Relaxed structures from a DFT study of SiMe3F adsorbed on Si(100)-(2×1), with one OH and one H on each dimer, and every OH on the same side of the row

They can include metastable forms and reference structures, such as a clean host or a free molecule. Learned potentials proposed many of the starting structures, and made any amorphous part.

A slab (C3FH33O4Si57), relaxed in r2SCAN+rVV10 with the first 32 atoms held:
98
Lattice="10.8715 0 0 0 10.8715 0 0 0 32" pbc="T T F"
H 0.806 0.806 5.006
H 6.239 0.804 5
H 1.912 1.912 5.006
H 7.35 1.914 5
H 3.524 3.524 5.006
H 8.957 3.522 5
H 4.63 4.63 5.006
H 10.068 4.632 5
H 0.804 6.239 5
H 6.242 6.242 5.006
H 7.348 7.348 5.006
H 1.914 7.35 5
H 3.522 8.957 5
H 8.959 8.959 5.006
H 4.632 10.068 5
H 10.066 10.066 5.006
Si 0 0 5.928
Si 5.436 0 5.928
Si 2.718 2.718 5.928
Si 8.154 2.718 5.928
Si 0 5.436 5.928
Si 5.436 5.436 5.928
Si 2.718 8.154 5.928
Si 8.154 8.154 5.928
Si 4.077 1.359 7.287
Si 9.513 1.359 7.287
Si 1.359 4.077 7.287
Si 6.795 4.077 7.287
Si 4.077 6.795 7.287
Si 9.513 6.795 7.287
Si 1.359 9.513 7.287
Si 6.795 9.513 7.287
Si 8.13 0.021 8.645
Si 5.455 2.692 8.643
Si 10.851 2.742 8.644
Si 8.182 5.415 8.643
Si 2.692 5.458 8.643
Si 0.018 8.13 8.645
Si 5.415 8.178 8.643
Si 2.74 10.856 8.645
Si 1.362 1.369 9.928
Si 4.066 4.069 9.918
Si 6.804 6.801 9.917
Si 9.507 9.508 9.926
Si 6.791 1.355 10.079
Si 9.519 4.079 10.082
Si 1.354 6.792 10.081
Si 4.081 9.519 10.076
Si 5.454 5.415 11.208
Si 0.014 10.859 11.23
Si 2.716 2.722 11.267
Si 8.159 8.146 11.261
Si 8.162 2.709 11.465
Si 0.009 5.428 11.494
Si 2.721 8.156 11.46
Si 5.438 10.869 11.489
Si 9.595 1.281 12.702
Si 4.006 1.425 12.741
Si 6.727 4.132 12.705
Si 4.157 6.709 12.664
Si 9.45 6.852 12.744
Si 1.301 9.579 12.722
Si 1.432 4.012 12.774
Si 6.862 9.44 12.752
Si 4.942 3.223 13.937
Si 7.639 5.923 13.923
Si 5.915 7.62 13.927
Si 10.379 8.658 13.93
Si 8.669 10.373 13.947
Si 2.209 0.499 13.953
Si 0.488 2.202 13.972
Si 3.252 4.957 13.951
H 5.327 2.868 15.337
H 7.957 5.523 15.324
H 10.766 8.317 15.333
H 2.576 0.116 15.35
O 0.007 2.539 15.525
O 2.884 5.467 15.49
O 5.322 7.928 15.461
O 8.21 10.786 15.496
H 10.779 3.48 15.733
H 3.428 6.203 15.795
H 8.756 0.588 15.914
H 5.859 8.498 16.018
F 10.561 5.295 16.052
H 9.03 7.766 16.969
H 1.336 7.564 17.238
H 8.053 6.407 17.541
Si 10.469 5.846 17.584
C 8.983 6.955 17.701
H 2.02 6.082 17.917
C 1.166 6.759 17.956
H 9.374 3.775 18.368
H 0.259 3.65 18.497
C 10.281 4.324 18.63
H 8.938 7.409 18.694
H 1.12 7.2 18.955
H 10.22 4.581 19.69

A slab (C3FH33O4Si57), relaxed in r2SCAN+rVV10 with the first 32 atoms held:
98
Lattice="10.8715 0 0 0 10.8715 0 0 0 32" pbc="T T F"
H 0.806 0.806 5.006
H 6.239 0.804 5
H 1.912 1.912 5.006
H 7.35 1.914 5
H 3.524 3.524 5.006
H 8.957 3.522 5
H 4.63 4.63 5.006
H 10.068 4.632 5
H 0.804 6.239 5
H 6.242 6.242 5.006
H 7.348 7.348 5.006
H 1.914 7.35 5
H 3.522 8.957 5
H 8.959 8.959 5.006
H 4.632 10.068 5
H 10.066 10.066 5.006
Si 0 0 5.928
Si 5.436 0 5.928
Si 2.718 2.718 5.928
Si 8.154 2.718 5.928
Si 0 5.436 5.928
Si 5.436 5.436 5.928
Si 2.718 8.154 5.928
Si 8.154 8.154 5.928
Si 4.077 1.359 7.287
Si 9.513 1.359 7.287
Si 1.359 4.077 7.287
Si 6.795 4.077 7.287
Si 4.077 6.795 7.287
Si 9.513 6.795 7.287
Si 1.359 9.513 7.287
Si 6.795 9.513 7.287
Si 8.13 0.021 8.643
Si 5.45 2.693 8.644
Si 10.851 2.743 8.645
Si 8.184 5.418 8.643
Si 2.693 5.457 8.644
Si 0.018 8.125 8.643
Si 5.415 8.178 8.643
Si 2.742 10.859 8.645
Si 1.367 1.373 9.928
Si 4.061 4.066 9.925
Si 6.807 6.803 9.918
Si 9.504 9.502 9.92
Si 6.79 1.357 10.077
Si 9.521 4.085 10.083
Si 1.35 6.785 10.081
Si 4.081 9.521 10.076
Si 5.465 5.407 11.204
Si 0.024 10.845 11.21
Si 2.705 2.731 11.286
Si 8.152 8.155 11.268
Si 5.439 0.001 11.489
Si 8.157 2.717 11.458
Si 0.008 5.427 11.508
Si 2.718 8.152 11.451
Si 4.158 6.702 12.639
Si 9.591 1.267 12.655
Si 4.012 1.429 12.74
Si 6.732 4.135 12.721
Si 9.447 6.863 12.746
Si 1.299 9.57 12.718
Si 1.415 4.009 12.818
Si 6.856 9.449 12.768
Si 2.22 0.487 13.937
Si 4.941 3.224 13.947
Si 7.638 5.937 13.934
Si 5.898 7.617 13.918
Si 10.373 8.668 13.94
Si 8.675 10.395 13.944
Si 0.462 2.149 13.958
Si 3.261 4.968 13.953
H 2.573 0.111 15.341
H 5.322 2.868 15.348
H 7.961 5.574 15.347
H 10.751 8.327 15.344
O 5.256 7.895 15.441
O 8.268 0.017 15.479
O 10.693 2.345 15.479
O 2.938 5.543 15.484
H 3.504 6.287 15.73
H 8.841 0.715 15.823
H 5.779 8.436 16.039
H 0.557 5.864 16.15
H 0.44 2.607 16.179
H 9.984 4.901 16.497
C 10.757 5.531 16.943
H 10.266 6.412 17.365
F 1.43 3.271 17.493
H 2.975 5.773 18.137
Si 0.824 4.596 18.234
C 2.27 5.521 18.93
H 9.767 3.351 19.145
H 1.947 6.45 19.405
C 10.58 3.945 19.569
H 2.797 4.928 19.679
H 10.129 4.763 20.135
H 0.255 3.315 20.273

A slab (C3FH33O4Si57), relaxed in r2SCAN+rVV10 with the first 32 atoms held:
98
Lattice="10.8715 0 0 0 10.8715 0 0 0 32" pbc="T T F"
H 0.806 0.806 5.006
H 6.239 0.804 5
H 1.912 1.912 5.006
H 7.35 1.914 5
H 3.524 3.524 5.006
H 8.957 3.522 5
H 4.63 4.63 5.006
H 10.068 4.632 5
H 0.804 6.239 5
H 6.242 6.242 5.006
H 7.348 7.348 5.006
H 1.914 7.35 5
H 3.522 8.957 5
H 8.959 8.959 5.006
H 4.632 10.068 5
H 10.066 10.066 5.006
Si 0 0 5.928
Si 5.436 0 5.928
Si 2.718 2.718 5.928
Si 8.154 2.718 5.928
Si 0 5.436 5.928
Si 5.436 5.436 5.928
Si 2.718 8.154 5.928
Si 8.154 8.154 5.928
Si 4.077 1.359 7.287
Si 9.513 1.359 7.287
Si 1.359 4.077 7.287
Si 6.795 4.077 7.287
Si 4.077 6.795 7.287
Si 9.513 6.795 7.287
Si 1.359 9.513 7.287
Si 6.795 9.513 7.287
Si 8.13 0.021 8.644
Si 5.455 2.694 8.645
Si 10.85 2.742 8.642
Si 8.177 5.418 8.644
Si 2.694 5.458 8.643
Si 0.019 8.13 8.645
Si 5.415 8.178 8.644
Si 2.743 10.853 8.644
Si 1.363 1.367 9.92
Si 4.068 4.072 9.921
Si 6.798 6.801 9.923
Si 9.505 9.507 9.924
Si 6.79 1.353 10.08
Si 9.516 4.08 10.078
Si 1.359 6.795 10.079
Si 4.083 9.519 10.08
Si 5.448 5.42 11.223
Si 0.017 10.857 11.222
Si 2.719 2.715 11.259
Si 8.151 8.153 11.262
Si 8.157 2.713 11.463
Si 0.007 5.432 11.483
Si 2.726 8.154 11.467
Si 5.441 10.867 11.494
Si 9.593 1.278 12.686
Si 4.009 1.427 12.741
Si 6.727 4.133 12.713
Si 4.156 6.714 12.693
Si 9.45 6.857 12.732
Si 1.304 9.584 12.717
Si 1.426 4.008 12.754
Si 6.861 9.438 12.767
Si 2.21 0.505 13.948
Si 4.937 3.226 13.944
Si 3.23 4.948 13.95
Si 7.654 5.919 13.925
Si 10.379 8.664 13.92
Si 8.671 10.385 13.949
Si 0.477 2.202 13.95
Si 5.925 7.613 13.955
H 2.567 0.126 15.349
H 5.315 2.867 15.344
H 8.002 5.519 15.32
H 10.767 8.303 15.316
O 10.758 2.53 15.473
O 2.759 5.405 15.479
O 5.348 7.902 15.492
O 8.232 10.829 15.49
H 8.775 0.644 15.89
H 3.324 6.065 15.897
H 0.265 3.274 15.953
H 10.705 5.856 16.1
H 5.978 8.267 16.123
H 8.438 8.111 16.458
H 9.684 4.758 17.047
C 10.449 5.535 17.113
H 7.485 6.945 17.403
C 8.269 7.704 17.459
H 0.598 8.698 17.492
H 0.477 5.109 17.566
Si 9.835 6.959 18.144
H 7.922 8.52 18.098
C 0.278 8.236 18.429
H 1.157 7.789 18.898
H 10.788 9.03 19.086
F 9.45 6.346 19.582

A slab (C3FH33O4Si57), relaxed in r2SCAN+rVV10 with the first 32 atoms held:
98
Lattice="10.8715 0 0 0 10.8715 0 0 0 32" pbc="T T F"
H 0.806 0.806 5.006
H 6.239 0.804 5
H 1.912 1.912 5.006
H 7.35 1.914 5
H 3.524 3.524 5.006
H 8.957 3.522 5
H 4.63 4.63 5.006
H 10.068 4.632 5
H 0.804 6.239 5
H 6.242 6.242 5.006
H 7.348 7.348 5.006
H 1.914 7.35 5
H 3.522 8.957 5
H 8.959 8.959 5.006
H 4.632 10.068 5
H 10.066 10.066 5.006
Si 0 0 5.928
Si 5.436 0 5.928
Si 2.718 2.718 5.928
Si 8.154 2.718 5.928
Si 0 5.436 5.928
Si 5.436 5.436 5.928
Si 2.718 8.154 5.928
Si 8.154 8.154 5.928
Si 4.077 1.359 7.287
Si 9.513 1.359 7.287
Si 1.359 4.077 7.287
Si 6.795 4.077 7.287
Si 4.077 6.795 7.287
Si 9.513 6.795 7.287
Si 1.359 9.513 7.287
Si 6.795 9.513 7.287
Si 8.132 0.026 8.642
Si 5.458 2.704 8.646
Si 10.847 2.74 8.642
Si 8.17 5.412 8.644
Si 2.698 5.46 8.645
Si 0.029 8.134 8.643
Si 5.412 8.173 8.643
Si 2.737 10.845 8.643
Si 1.351 1.353 9.917
Si 4.083 4.089 9.931
Si 6.784 6.786 9.925
Si 9.52 9.52 9.916
Si 6.797 1.366 10.077
Si 9.509 4.075 10.078
Si 1.368 6.8 10.083
Si 4.071 9.502 10.079
Si 2.731 2.698 11.218
Si 8.177 8.134 11.211
Si 5.431 5.443 11.28
Si 0.001 10.87 11.257
Si 8.157 2.718 11.487
Si 0.005 5.434 11.463
Si 2.728 8.143 11.503
Si 5.437 10.865 11.454
Si 4.011 1.412 12.708
Si 1.432 3.989 12.681
Si 6.731 4.142 12.746
Si 9.451 6.859 12.716
Si 6.871 9.422 12.663
Si 1.292 9.579 12.738
Si 9.576 1.289 12.752
Si 4.142 6.722 12.8
Si 2.218 0.507 13.938
Si 0.51 2.228 13.945
Si 4.932 3.193 13.929
Si 7.659 5.95 13.937
Si 10.362 8.654 13.937
Si 8.624 10.343 13.926
Si 3.195 4.876 13.956
Si 5.963 7.683 13.969
H 2.595 0.15 15.341
H 5.272 2.777 15.321
H 8.082 5.594 15.324
H 10.71 8.286 15.344
O 0.057 2.695 15.48
O 2.619 5.135 15.498
O 5.6 8.234 15.496
O 8.015 10.665 15.452
H 6.128 8.995 15.767
H 0.62 3.377 15.864
H 8.551 0.363 16.013
H 3.319 5.38 16.117
F 5.275 5.349 16.477
H 7.845 3.729 16.782
H 7.791 6.844 17.421
H 6.561 2.717 17.452
C 7.165 3.61 17.628
Si 6.092 5.107 17.864
C 7.062 6.648 18.209
H 6.397 7.511 18.271
H 7.771 3.436 18.521
H 4.173 3.942 18.898
C 4.785 4.812 19.151
H 4.123 5.675 19.247
H 7.601 6.561 19.155
H 5.231 4.628 20.131
